Relaxed surfaces of Ca2Ni5O12 (P-1)

Miller indices refer to the conventional cell with roughly a = 7.4 Å, b = 5.6 Å, c = 6.2 Å, alpha = 63.1°, beta = 101.8°, gamma = 79.0°. A slab's termination, or an adsorbate's site, needn't be the most stable one. Unless it was free, the lattice is the bulk crystal's, which may come from another functional.

A (31-1) slab (10 Ca, 25 Ni and 60 O atoms), relaxed in r2SCAN+rVV10+U:
95
Lattice="10.0399 0 0 -4.1086 9.3973 0 0 0 28.5997" pbc="T T F"
O 0.972 2.427 8.067
O 6.889 3.745 8.108
Ni -0.734 2.537 8.484
O 7.354 2.587 8.712
O 3.216 1.231 9.071
O -0.873 4.112 9.2
Ca 3.942 3.368 9.411
O 3.039 5.358 9.362
Ni 1.479 1.431 9.502
O -0.356 1.216 9.589
Ni 7.482 4.011 9.91
Ca 0.919 5.117 10.139
O 5.579 0.404 10.256
Ni 3.419 6.753 10.327
O 1.725 2.896 10.501
O 5.743 4.188 10.491
Ni 3.832 0.454 10.626
O 1.731 7.216 10.557
O -2.29 5.61 10.833
O 1.953 0.471 11.039
O 3.817 8.377 11.17
Ni 5.937 5.794 11.356
O 3.867 2.026 11.462
O 7.941 3.234 11.527
Ni 1.983 8.684 11.629
Ca 8.687 1.094 11.666
O 4.177 5.978 11.749
O 0.199 8.72 11.913
Ni 2.129 2.021 12.096
O 0.066 4.714 12.123
O 6.161 7.371 12.333
Ni -1.723 4.772 12.439
Ca 5.745 2.819 12.469
O 6.517 0.743 12.678
O 0.39 2.112 12.716
Ni 4.348 7.547 12.794
O 6.543 4.926 12.991
O 2.38 3.554 13.101
O 2.535 7.743 13.247
O -1.529 6.322 13.449
Ni 0.574 3.74 13.558
O 2.535 1.166 13.706
O 4.511 9.153 13.669
Ni 6.69 6.514 13.922
Ca -0.764 8.46 13.892
O -1.215 3.901 14.005
O 4.904 6.558 14.208
Ni 2.752 9.295 14.3
O 4.708 2.635 14.392
O 0.787 5.292 14.594
Ca 0.336 0.733 14.707
Ni 2.921 2.679 14.677
O 5.101 0.039 14.931
O -2.963 8.027 14.894
Ni -1.002 5.452 15.041
O 1.101 2.871 15.151
O 7.077 1.45 15.353
O 7.232 5.639 15.499
O 3.068 4.266 15.609
Ni 5.264 1.645 15.805
O -0.818 7.081 15.883
O 3.095 8.449 15.922
Ca 3.867 6.373 16.131
Ni 1.294 4.42 16.161
O 3.451 1.822 16.266
O -0.494 4.478 16.476
Ni -2.557 7.172 16.504
O 9.413 0.472 16.687
O 5.434 3.215 16.85
Ca 0.925 8.099 16.933
Ni 7.629 0.509 16.971
O 1.671 5.958 17.073
O 5.745 7.166 17.138
Ni 3.675 3.398 17.244
O 5.795 0.815 17.429
O -2.381 8.721 17.561
O 1.862 3.582 17.767
O 7.881 1.977 18.043
Ni 5.78 8.739 17.974
O 3.869 5.005 18.109
O -2.153 6.297 18.099
Ni 6.192 2.439 18.273
O 4.032 8.789 18.344
Ca -1.347 4.076 18.46
Ni 2.13 5.181 18.689
O -0.072 7.976 19.01
Ni -1.907 7.761 19.097
O 6.573 3.834 19.238
Ca 5.67 5.824 19.188
O 0.444 5.081 19.4
O 6.396 7.962 19.528
O 2.258 6.605 19.888
Ni 0.305 6.656 20.116
O 2.723 5.447 20.492
O -1.401 6.766 20.533

A (011) slab (6 Ca, 15 Ni and 36 O atoms), relaxed in r2SCAN+rVV10+U:
57
Lattice="6.1926 0 0 -2.7785 6.8377 0 0 0 29.7459" pbc="T T F"
O 4.096 2.299 7.628
O 2.061 0.742 8.152
Ca -0.374 0.983 8.254
Ni 2.58 2.501 8.373
O 2.654 4.371 8.431
O 0.759 2.928 8.92
Ni 1.096 4.738 9.145
O 1.434 6.53 9.32
O -0.651 5.222 9.76
Ni 2.487 0.205 9.873
O 2.794 2.043 10.118
O 0.747 0.716 10.368
Ni 1.082 2.472 10.732
O 1.401 4.31 10.878
O -0.604 2.917 11.426
Ca 2.645 6.238 11.384
Ni -0.29 4.792 11.556
O 0.24 6.542 11.617
O -1.923 5.059 12.263
O 1.445 2.293 12.497
O 5.518 0.794 13.154
Ni -0.189 2.564 13.214
Ca 3.119 1.139 13.349
O 0.118 4.419 13.345
O 4.324 3.027 13.925
Ni -1.561 4.862 14.027
O -1.191 6.635 14.331
O 2.945 5.323 14.735
Ni -0.124 0.317 14.873
O 0.221 2.148 15.011
O 4.358 0.836 15.415
Ni 4.727 2.609 15.719
O -1.158 4.444 15.82
O 3.048 3.052 16.401
Ca 0.047 6.332 16.397
Ni 3.355 4.907 16.532
O -2.352 6.677 16.592
O 1.721 5.179 17.249
O 5.09 2.412 17.483
O 2.926 0.929 18.129
Ni 3.456 2.68 18.19
O 3.77 4.554 18.32
Ca 0.521 1.233 18.362
O 1.765 3.162 18.868
Ni 2.084 4.999 19.014
O 2.419 6.755 19.378
O 0.372 5.428 19.628
Ni 3.457 0.428 19.873
O 3.818 2.249 19.986
O 1.732 0.941 20.426
Ni 2.07 2.733 20.601
O 2.407 4.543 20.826
O 0.512 3.1 21.315
Ni 0.586 4.97 21.373
Ca 3.54 6.488 21.492
O 1.105 6.73 21.594
O -0.93 5.173 22.118

A (110) slab (6 Ca, 15 Ni and 36 O atoms), relaxed in r2SCAN+rVV10+U with the first 19 atoms held:
57
Lattice="6.1899 0 0 2.162 7.3305 0 0 0 27.7931" pbc="T T F"
O 1.926 1.057 12.191
O 5.46 5.911 12.163
O 6.763 3.511 12.354
Ni 3.607 0.369 12.698
Ni 2.278 2.824 12.689
Ni 7.138 5.28 12.68
O 3.983 2.137 13.023
O 2.629 4.592 13.187
O 7.447 7.068 13.215
Ca 5.502 3.095 14.4
O 5.384 7.294 14.414
O 1.716 2.68 14.465
O 6.728 5.05 14.506
Ni 2.216 4.36 15.015
Ni 7.024 6.817 15.016
O 2.512 6.127 15.524
Ca 1.576 0.752 15.63
O 5.363 1.166 15.566
O 3.856 3.883 15.617
O 0.839 0.376 7.609
O 4.254 5.338 7.646
O 5.486 2.773 7.87
Ni 0.966 2.108 8.148
Ni 4.569 7.057 8.118
Ni 5.821 4.534 8.16
O 1.297 3.876 8.256
O 2.74 1.523 8.563
O 6.281 6.345 8.554
Ca 2.84 4.871 9.479
O 0.7 1.729 9.85
O 5.288 4.517 9.862
O 4.197 6.837 9.865
Ni 2.35 1.289 10.374
Ni 5.88 6.161 10.373
O 4.028 0.593 10.875
O 2.82 2.981 10.892
O 7.52 5.65 10.946
Ca 5.191 2.564 10.959
O 1.798 4.121 16.83
O 6.644 6.583 16.87
O 3.089 1.687 17.051
Ni 3.471 3.459 17.325
Ni 4.814 1.018 17.35
Ni 2.149 5.919 17.352
O 0.358 0.365 17.668
O 5.159 2.798 17.776
O 3.849 5.26 17.759
O 4.317 0.895 19.147
O 1.912 5.589 19.119
Ca 1.801 1.309 19.207
O 3.163 3.285 19.171
Ni 3.629 5.08 19.542
Ni 4.914 2.608 19.577
O 5.182 4.34 20.089
Ca 6.369 6.247 20.224
O 4.149 6.636 20.19
O 6.267 2.057 20.445

A (221) slab (10 Ca, 25 Ni and 60 O atoms), relaxed in r2SCAN+rVV10+U with the first 32 atoms held:
95
Lattice="8.3642 0 0 3.1673 10.5847 0 0 0 26.497" pbc="T T F"
O 9.761 8.223 11.208
O 4.504 8.257 11.249
O 5.532 2.899 11.307
O 8.363 2.921 11.328
O 7.147 8.177 11.333
O 2.801 2.996 11.473
Ca 11.245 9.713 11.833
Ni 1.378 2.098 12.285
Ni 4.17 2.079 12.284
Ni 6.95 2.118 12.285
Ni 5.734 7.378 12.291
Ni 8.554 7.403 12.279
Ca 3.043 5.068 12.737
O 8.32 1.201 13.097
O 2.758 1.276 13.242
O 7.141 6.605 13.236
O 5.589 1.297 13.263
O 9.784 6.525 13.321
O 4.527 6.558 13.362
O 1.523 3.384 13.633
O 6.78 3.351 13.593
O 4.166 3.304 13.718
O 5.718 8.611 13.692
O 8.549 8.633 13.713
O 2.988 8.708 13.858
Ca 8.264 4.84 14.218
Ni 2.754 2.505 14.675
Ni 5.573 2.531 14.664
Ni 4.357 7.791 14.669
Ni 7.137 7.83 14.67
Ni 9.929 7.81 14.67
Ca 0.062 0.196 15.122
O 2.752 0.653 6.604
O 10.032 5.773 6.651
Ni 1.487 1.13 7.692
Ni 3.85 1.343 7.743
Ni 2.825 6.416 7.765
Ni 8.84 6.354 7.779
Ni 6.826 0.373 8.241
O 7.381 5.715 8.546
O 0.199 0.257 8.613
O 5.072 0.305 8.598
O 4.245 5.62 8.578
O 6.869 2.115 8.829
O 1.075 2.5 8.756
O 4.34 2.635 8.927
O 8.557 7.739 8.914
O 3.027 7.766 8.964
O 5.794 7.802 9.035
Ca 5.959 4.269 9.263
Ca 2.57 3.975 9.46
Ni 8.355 1.617 9.913
Ni 4.391 6.948 9.902
Ni 7.175 6.955 9.885
Ni 9.964 7.008 9.916
Ni 5.43 1.573 9.958
Ca 6.012 9.867 10.104
O 2.924 6.015 10.686
O 5.775 6.114 10.841
O 1.282 0.809 10.935
O 6.912 0.825 10.895
O 8.592 6.159 10.873
O 4.209 0.812 11.018
O 8.501 6.93 15.521
O 4.179 1.654 15.579
O 1.508 1.733 15.711
O 2.986 7.011 15.686
O 5.759 7.017 15.67
O 6.781 1.674 15.76
O 7.039 9.133 15.91
O 5.479 3.751 16.029
O 10.037 9.134 15.973
O 2.791 3.738 16.067
O 4.373 9.079 16.057
O 8.364 4.003 16.316
Ni 4.109 2.777 17.006
Ni 2.982 8.351 17.035
Ni 5.812 8.371 17.018
Ca 8.504 10.538 17.016
Ni 1.362 2.968 17.075
Ni 6.908 3.093 17.087
Ca 4.606 5.528 17.251
Ca 8.413 5.942 17.692
O 2.788 2.125 17.939
O 5.493 2.14 17.934
O 8.281 2.251 17.906
O 6.607 4.659 18.028
O 4.41 7.638 17.974
O 2.413 5.175 18.2
O 10.052 7.734 18.218
O 7.069 7.942 18.257
O 11.02 9.705 18.251
O 1.539 4.223 18.5
O 6.647 9.231 18.453
O 9.889 9.026 18.776

A (210) slab (8 Ca, 20 Ni and 48 O atoms), relaxed in r2SCAN+rVV10+U:
76
Lattice="6.1899 0 0 -0.3604 10.2498 0 0 0 28.3626" pbc="T T F"
O 4.323 5.283 7.938
O 5.681 9.432 8.36
O 0.124 1.929 8.509
Ni 4.656 2.498 8.501
O 2.977 3.014 8.528
O 5.13 4.368 8.656
Ni 1.092 8.772 8.703
Ca 4.694 7.468 8.931
O 2.59 7.879 8.903
O 4.292 0.89 9.219
O 1.668 5.452 9.203
Ni 3.283 4.608 9.313
Ni 6.001 0.544 9.647
O 1.184 10.087 9.948
O 0.439 7.62 10.152
Ni 2.082 6.826 10.336
O 3.745 6.033 10.503
Ca 0.393 4.114 10.646
Ca 2.744 1.543 10.728
O 0.146 1.854 10.942
O 2.749 3.764 10.852
O 5.233 9.741 11.238
Ni 0.738 9.011 11.429
O 2.423 8.204 11.615
O 1.638 5.821 11.873
Ni 3.326 5.001 12.033
O 4.976 4.269 12.213
O 1.423 0.221 12.46
Ni 5.887 0.916 12.461
O 4.189 1.699 12.484
O 0.352 7.898 12.799
Ni 1.983 7.184 13.119
O 3.664 6.339 13.267
O 2.926 3.961 13.496
Ni 4.6 3.13 13.578
O 0.077 2.273 13.693
O 5.357 0.003 14.02
Ca 2.965 0.416 14.104
Ca 4.898 8.025 14.259
O 2.506 8.437 14.343
O 1.597 6.168 14.67
Ni 3.263 5.31 14.785
O 4.937 4.48 14.867
O 4.199 2.102 15.095
Ni 5.88 1.257 15.244
O 1.321 0.543 15.564
O 3.674 6.741 15.878
Ni 1.976 7.524 15.902
O 0.25 8.22 15.903
O 2.887 4.172 16.15
Ni 4.537 3.44 16.33
O 0.035 2.619 16.489
O 5.44 0.237 16.748
Ni 0.575 9.679 16.933
O 2.269 8.95 17.124
O 1.527 6.587 17.421
O 5.114 4.677 17.51
Ca 5.119 6.897 17.635
Ca 1.28 4.327 17.717
O 4.118 2.407 17.859
Ni 5.781 1.614 18.026
O 1.234 0.821 18.21
O 0.129 8.604 18.414
Ni 1.862 7.897 18.716
Ni 4.58 3.833 19.049
O 3.571 7.551 19.143
O 0.006 2.989 19.16
Ca 3.169 0.972 19.432
O 5.273 0.562 19.46
O 2.733 4.073 19.707
Ni 0.221 9.918 19.659
O 4.886 5.427 19.835
Ni 3.207 5.943 19.862
O 1.549 6.511 19.854
O 1.822 9.259 20.003
O 3.54 3.158 20.424

A (11-1) slab (8 Ca, 20 Ni and 48 O atoms), relaxed in r2SCAN+rVV10+U with the first 27 atoms held:
76
Lattice="8.3642 0 0 -2.589 8.2126 0 0 0 27.1947" pbc="T T F"
O 4.42 7.613 12.139
O -0.837 7.594 12.188
O 1.776 7.726 12.167
Ni 2.959 0.717 12.376
Ni 5.778 0.739 12.393
O 4.372 1.943 12.602
O 1.728 2.056 12.63
O 6.986 2.075 12.581
O 3.142 5.921 13.538
Ca 3.249 3.664 13.657
O 0.411 5.824 13.704
O 5.944 5.832 13.675
Ni -1.008 7.06 13.904
Ni 1.772 7.079 13.938
Ni 4.565 7.069 13.921
O 2.943 0.102 14.139
O 5.774 0.094 14.167
Ca 0.105 2.262 14.186
O 0.212 0.005 14.305
O 1.625 3.87 15.213
O -1.018 3.983 15.24
O 4.732 3.851 15.261
Ni 5.94 5.187 15.45
Ni 0.395 5.209 15.466
O -1.011 6.413 15.675
O 1.602 6.545 15.654
O 4.709 6.526 15.703
O 0.21 7.659 7.463
O 0.188 5.152 7.579
O 5.743 5.25 7.621
Ni -1.151 6.466 7.74
Ni 1.513 6.395 7.908
Ni 4.425 6.465 8.002
O 5.897 7.729 7.988
Ca 0.139 1.698 8.121
O 2.96 7.518 8.052
Ca 4.173 0.957 8.599
O 1.51 3.177 9.05
O 4.491 3.155 9.083
O 7.151 3.239 9.051
Ni 0.211 4.475 9.324
Ni 5.768 4.476 9.321
O 1.498 5.719 9.539
O -1.189 5.654 9.644
O 4.561 5.793 9.683
O 0.18 1.454 10.409
O 2.983 1.356 10.57
O 5.755 1.358 10.587
Ca -2.316 7.415 10.61
Ni 1.596 2.608 10.834
Ni 4.375 2.632 10.849
Ni 7.155 2.595 10.851
O 0.209 3.802 11.092
O 5.756 3.83 11.078
Ca 2.916 6 11.201
O 3 3.759 11.253
O 0.303 2.126 16.598
O 3.201 2.098 16.688
O 5.994 2.145 16.841
Ca -2.171 8.02 16.937
Ni 1.762 3.269 16.963
Ni -1.006 3.36 17.045
Ni 4.544 3.377 17.006
O 0.435 4.576 17.237
O 5.937 4.614 17.22
O 3.122 4.449 17.346
Ca 2.146 6.478 17.788
O -0.256 8.107 18.158
O 4.374 7.32 18.337
Ni 3.189 1.372 18.353
O 4.713 0.376 18.558
Ni 5.975 1.626 18.6
O 1.85 2.533 18.623
O 7.275 0.335 18.747
O 4.487 2.751 18.749
O 7.243 2.891 18.767

A (111) slab (6 Ca, 15 Ni and 36 O atoms), relaxed in r2SCAN+rVV10+U with the first 22 atoms held:
57
Lattice="6.1926 0 0 -0.2519 8.3604 0 0 0 27.2423" pbc="T T F"
O 2.803 2.45 11.577
O 2.69 5.279 11.588
O 2.48 8.076 11.693
O 4.786 3.933 11.93
O 4.748 6.576 12.039
O 4.86 1.32 12.063
Ca 0.075 8.246 12.061
Ni 3.224 1.101 12.795
Ni 3.104 3.878 12.781
Ni 3.038 6.67 12.788
O 1.469 3.659 13.512
Ca 6.002 5.093 13.515
O 1.329 6.763 13.537
O 1.542 1.046 13.646
O 3.597 5.263 13.883
O 3.526 2.529 13.999
O 3.387 8.06 13.988
Ni 1.849 2.462 14.817
Ni 1.701 8.005 14.837
O 0.163 2.407 15.666
O 0.024 7.939 15.654
O -0.047 5.205 15.771
O 5.58 2.7 7.627
O 0.749 5.008 7.671
O 5.248 8.162 7.697
Ca 3.231 2.635 7.847
O 1.062 6.283 7.982
O 1.583 1.343 8.188
Ni 6.031 1.242 8.723
Ni 5.891 4.037 8.83
Ni 5.64 6.82 8.851
O 4.26 1.29 9.427
O 3.994 6.513 9.41
Ca 2.397 8.063 9.35
O 4.119 3.913 9.539
O 0.135 8.165 9.805
O 0.037 2.643 10.012
O -0.128 5.427 10.043
Ni 4.511 2.515 10.759
Ni 4.369 5.324 10.755
O 2.264 1.064 16.006
O 2.238 3.684 16.121
Ca 3.754 5.329 16.117
O 2.107 6.785 16.102
Ni 0.487 6.589 16.845
Ni 0.596 1.033 16.883
Ni 0.538 3.785 16.882
Ca 3.429 2.219 17.59
O 5.018 3.885 17.715
O 4.929 6.563 17.664
O 5.196 0.866 17.784
O 1.097 2.402 17.992
O 1.008 5.19 17.997
O 0.88 8.037 18.021
Ni 5.432 5.24 18.862
Ni 5.373 7.859 18.856
O 5.461 6.556 20.019

A (01-1) slab (8 Ca, 20 Ni and 48 O atoms), relaxed in r2SCAN+rVV10+U:
76
Lattice="7.3806 0 0 0.1941 10.038 0 0 0 26.3865" pbc="T T F"
O 2.283 0.917 7.437
O 1.545 1.912 7.961
O 2.295 7.455 7.964
Ni 2.581 9.326 8.015
O 5.734 0.09 8.297
Ca 1.397 4.228 8.383
O 5.01 6.735 8.425
Ni 5.556 8.515 8.632
O 7.492 5.988 8.73
Ni 0.773 7.634 9.07
O 1.233 9.406 9.186
O 3.106 5.125 9.267
O 3.857 8.765 9.271
Ni 3.425 6.916 9.367
Ca 7.187 1.232 9.48
O 5.531 4.29 9.809
Ni 6.041 6.097 9.845
O 6.605 7.865 9.977
O 0.662 3.379 10.288
O 1.973 7.293 10.451
O 3.374 2.741 10.756
Ni 3.93 4.552 10.773
O 4.453 6.343 10.826
Ca 2.613 9.481 11.177
O 6.006 1.978 11.277
Ni 6.557 3.785 11.277
O 6.908 5.544 11.342
O 1.132 1.256 11.604
Ni 1.803 2.997 11.739
O 2.461 4.747 11.871
O 4.108 0.417 12.166
Ni 4.427 2.199 12.23
O 4.973 4.002 12.236
Ca 1.16 6.535 12.413
Ni 7.075 1.441 12.729
O 0.243 3.246 12.738
O 6.778 9.678 12.692
O 2.918 2.623 13.184
O 1.939 8.731 13.203
O 4.614 8.107 13.648
O 5.46 1.675 13.695
Ni 5.162 9.913 13.658
Ca 3.696 4.818 13.973
O 0.554 0.899 14.221
O 7.264 7.352 14.151
Ni 0.43 9.155 14.157
O 2.395 6.607 14.516
Ni 3.054 8.356 14.647
O 3.53 0.059 14.783
O 5.329 5.809 15.045
Ni 5.68 7.568 15.109
O 6.232 9.376 15.109
Ca 2.243 1.873 15.209
O 0.403 5.011 15.56
Ni 0.927 6.801 15.614
O 1.483 8.612 15.63
O 2.884 4.061 15.936
O 4.194 7.975 16.099
O 5.633 3.489 16.409
Ni 6.196 5.256 16.542
O 6.706 7.064 16.578
Ca 4.856 0.084 16.907
Ni 1.431 4.438 17.019
O 1 2.589 17.116
O 1.75 6.229 17.119
O 3.623 1.948 17.201
Ni 4.083 3.719 17.317
O 4.745 5.366 17.656
Ni 6.681 2.838 17.754
O 7.227 4.619 17.961
Ca 3.459 7.126 18.003
O 6.309 1.225 18.09
Ni 2.276 2.027 18.372
O 2.562 3.898 18.423
O 3.312 9.441 18.426
O 2.38 0.399 18.949

A (221) slab (10 Ca, 25 Ni and 60 O atoms), relaxed in r2SCAN+rVV10+U:
95
Lattice="8.3642 0 0 3.1673 10.5847 0 0 0 26.7125" pbc="T T F"
O 4.006 7.368 7.458
O 7.156 6.524 7.554
O 9.766 7.233 7.705
O 8.378 2.166 7.773
O 5.635 2.252 7.772
O 2.811 2.309 7.856
Ca 5.89 8.283 7.911
Ca 5.919 4.625 8.428
Ni 1.43 1.421 8.624
Ni 7.009 1.43 8.647
Ni 4.204 1.453 8.618
Ni 2.88 6.711 8.587
Ni 8.487 6.409 8.694
O 2.842 0.257 9.07
O 5.592 0.531 9.511
O 8.389 0.509 9.531
O 4.244 5.709 9.518
O 9.962 5.749 9.588
O 7.345 5.49 9.847
O 4.411 2.62 9.943
O 1.295 2.506 10.011
O 6.994 2.555 10.042
O 8.495 7.659 10.028
O 2.957 7.789 10.054
O 5.836 7.777 10.101
Ca 2.807 4.067 10.479
Ni 4.384 6.941 10.936
Ni 5.583 1.716 10.979
Ni 8.387 1.702 10.989
Ni 7.159 6.851 11.016
Ni 9.943 6.948 11.019
Ca 6.059 9.919 11.227
O 2.984 6.058 11.789
O 6.963 0.913 11.926
O 5.723 6.119 11.949
O 1.254 0.798 12.002
O 4.324 0.88 11.98
O 8.587 6.125 12.019
O 9.773 8.201 12.308
O 4.536 8.263 12.253
O 5.541 2.919 12.406
O 8.367 2.917 12.419
O 7.155 8.166 12.383
O 2.795 3.012 12.537
Ca 2.907 9.701 12.886
Ni 4.164 2.08 13.334
Ni 5.735 7.384 13.337
Ni 1.378 2.098 13.356
Ni 6.957 2.117 13.379
Ni 8.553 7.397 13.375
Ca 3.017 5.08 13.826
O 8.326 1.185 14.176
O 2.754 1.28 14.294
O 5.58 1.278 14.306
O 7.133 6.615 14.33
O 4.515 6.581 14.404
O 9.752 6.518 14.459
O 6.797 3.317 14.733
O 1.503 3.399 14.71
O 5.701 8.656 14.694
O 4.157 3.284 14.787
O 8.565 8.662 14.764
O 2.939 8.724 14.923
Ca 8.229 4.862 15.486
Ni 2.733 2.494 15.724
Ni 5.537 2.481 15.733
Ni 4.345 7.834 15.693
Ni 7.13 7.93 15.697
Ni 9.904 7.841 15.777
Ca 8.314 0.13 16.233
O 8.452 7.005 16.611
O 4.126 1.642 16.671
O 1.461 1.691 16.701
O 2.967 6.992 16.659
O 5.793 7.122 16.684
O 6.709 1.577 16.769
O 6.943 9.291 16.865
O 4.326 9.032 17.124
O 2.732 3.687 17.181
O 5.529 3.666 17.202
O 10.044 9.072 17.195
O 8.279 3.939 17.642
Ni 5.801 8.372 18.018
Ni 6.917 2.744 18.094
Ni 1.326 2.776 18.088
Ni 4.112 2.767 18.066
Ni 3.044 8.071 18.126
Ca 8.369 10.157 18.284
Ca 8.398 6.499 18.802
O 5.486 1.944 18.941
O 8.31 1.887 18.857
O 2.743 2.031 18.94
O 4.522 7.548 19.007
O 7.132 8.257 19.159
O 10.282 7.413 19.255

A (-121) slab (10 Ca, 25 Ni and 60 O atoms), relaxed in r2SCAN+rVV10+U:
95
Lattice="8.611 0 0 -4.0055 10.2968 0 0 0 26.6671" pbc="T T F"
O 4.62 1.352 7.449
O 1.547 0.104 7.566
O 6.807 2.814 7.752
O 0.346 4.477 7.795
O 4.397 8.33 7.751
O 2.494 6.272 7.888
Ca -0.359 9.748 7.924
Ca 1.463 2.403 8.361
Ni 5.169 2.546 8.548
Ni -1.262 4.264 8.62
Ni 0.873 6.037 8.627
Ni 2.932 7.877 8.651
Ni -3.653 9.781 8.701
O 1.061 7.848 9.031
O 3.484 2.646 9.431
O 5.687 4.159 9.439
O -0.802 5.878 9.478
O 3.353 9.424 9.644
O 0.772 0.91 9.81
O 1.425 5.053 10.006
O 3.77 7.086 9.994
O -2.818 8.813 9.984
O 3.416 0.046 10.069
O 5.737 1.727 10.058
O -0.625 3.433 10.078
Ca 3.64 4.894 10.333
Ni 4.07 1.593 10.897
Ni 6.337 3.256 10.979
Ni -0.095 4.994 10.984
Ni 4.226 8.494 11
Ni -2.205 10.262 10.97
Ca 0.573 8.517 11.203
O 4.649 3.181 11.695
O 2.498 1.426 11.902
O -1.715 4.761 11.924
O 0.337 6.438 11.986
O 2.724 8.387 12.028
O -3.738 9.972 11.983
O 4.735 0.475 12.236
O 7.182 2.426 12.338
O -1.394 9.231 12.345
O 0.667 4.07 12.398
O 5.033 7.505 12.383
O 2.907 5.696 12.464
Ca 6.889 0.319 12.938
Ni 3.243 0.427 13.306
Ni 1.26 5.577 13.301
Ni 3.455 7.278 13.334
Ni -0.938 3.832 13.362
Ni -2.96 8.979 13.366
Ca 4.027 3.94 13.729
O 4.004 8.861 14.203
O 1.638 0.189 14.269
O 3.734 1.834 14.329
O -0.307 5.325 14.322
O 1.878 7.051 14.284
O 6.181 3.785 14.431
O 4.187 6.169 14.639
O 2.037 4.584 14.684
O -2.038 8.118 14.681
O 0.014 9.795 14.743
O -0.193 2.833 14.765
O 6.267 1.079 14.972
Ca -2.273 6.039 15.464
Ni 4.579 1.004 15.688
Ni 0.504 4.294 15.697
Ni 2.685 6.062 15.667
Ni -1.606 9.562 15.683
Ni 6.846 2.666 15.77
Ca 3.271 9.662 16.334
O 2.93 0.826 16.589
O 5.179 2.533 16.609
O -1.111 4.213 16.598
O 1.117 5.743 16.683
O 3.14 7.47 16.673
O -3.125 9.503 16.662
O 1.533 3.35 16.857
O 3.557 5.132 17.023
O 5.229 0.101 17.228
O 7.432 1.614 17.237
O -0.899 8.678 17.189
O 5.85 6.709 17.636
Ni 1.953 4.775 17.967
Ni 3.978 6.68 18.016
Ni -2.574 8.519 18.04
Ni -0.439 10.292 18.047
Ni 5.747 1.713 18.12
Ca 0.842 1.856 18.307
Ca -1.342 4.808 18.743
O 4.416 8.284 18.779
O 4.109 1.446 18.915
O 2.514 6.226 18.916
O -2.046 10.079 18.872
O 0.758 4.155 19.101
O 6.296 2.908 19.218

A (311) slab (10 Ca, 25 Ni and 60 O atoms), relaxed in r2SCAN+rVV10+U:
95
Lattice="6.1926 0 0 -1.3912 16.2922 0 0 0 25.4392" pbc="T T F"
O 3.98 1.018 6.691
O 3.093 1.914 7.194
Ni 3.257 0.264 8.106
O 0.586 5.47 8.121
O 1.467 9.512 8.212
Ca 1.627 3.484 8.375
O 4.496 6.812 8.44
O 2.342 14.828 8.39
Ca 2.094 7.052 8.612
O -0.3 11.216 8.551
Ni 1.496 11.243 8.582
O 5.604 3.356 8.735
Ni 5.133 5.071 8.743
O 0.257 16.089 8.914
Ni -0.078 9.416 9.133
O 3.306 4.699 9.241
Ni 0.825 14.326 9.271
O -0.787 13.645 9.65
O 4.357 9.085 9.718
O 1.393 12.62 9.738
O 3.792 0.777 9.782
O 0.297 7.808 9.756
Ni 4.806 7.342 10.14
O 1.642 2.248 10.337
Ni -0.34 12.015 10.286
Ca 3.731 15.004 10.307
O 5.194 5.556 10.486
Ni 2.128 0.487 10.59
Ca 5.404 2.238 10.605
O 3.067 6.898 10.706
O 0.077 10.228 10.755
O 1.361 15.032 10.828
Ni 3.455 5.088 11.035
O 4.149 11.536 10.976
O 0.434 0.168 11.234
Ni 4.556 9.758 11.445
O 3.774 3.385 11.567
O 1.734 4.649 11.634
O 4.982 8.014 11.92
O 2.903 9.235 11.922
Ni 2.1 2.872 12.018
O -0.07 12.497 12.038
O 2.486 1.055 12.325
O 3.853 13.949 12.351
Ni 3.277 7.532 12.455
O 0.385 2.406 12.643
Ca 1.222 10.472 12.679
Ni 4.426 12.211 12.72
O 3.664 5.725 12.797
Ca 1.437 13.951 12.76
Ni 0.773 0.599 12.984
O 1.564 7.075 13.115
O 4.998 10.474 13.088
Ni 1.95 5.259 13.421
O 2.728 11.925 13.401
O 5.26 0.116 13.519
O -0.245 15.188 13.517
O 2.316 3.482 13.805
O 0.276 4.745 13.872
Ni 4.295 14.664 13.994
O 3.616 7.963 14.205
Ni 0.595 3.042 14.404
O 4.702 12.886 14.464
O 1.297 9.391 14.611
O 0.983 1.232 14.733
O 2.581 14.194 14.684
Ca 4.838 5.892 14.834
Ni 1.922 7.643 14.849
O 5.048 2.575 14.954
O 2.408 5.882 15.102
Ca 5.12 9.419 15.132
Ni 2.999 12.408 15.153
Ni 5.436 0.789 15.3
O 3.753 0.322 15.683
O 0.258 7.353 15.657
O 1.266 11.803 15.701
O 4.494 15.337 15.721
O 3.446 10.777 15.789
O 0.744 3.432 16.199
Ni 1.833 10.097 16.168
Ni 2.737 15.007 16.306
O 2.402 8.334 16.525
Ni 5.11 3.06 16.696
O 4.638 4.775 16.704
Ca 1.955 1.079 16.827
Ni 1.163 13.18 16.857
O 2.958 13.207 16.888
O 5.746 1.319 16.999
O 0.316 9.595 17.049
Ca 2.423 4.646 17.065
O 1.192 14.91 17.228
O 3.464 2.66 17.319
Ni 0.793 7.867 17.333
O 0.957 6.216 18.246
O 0.07 7.112 18.748
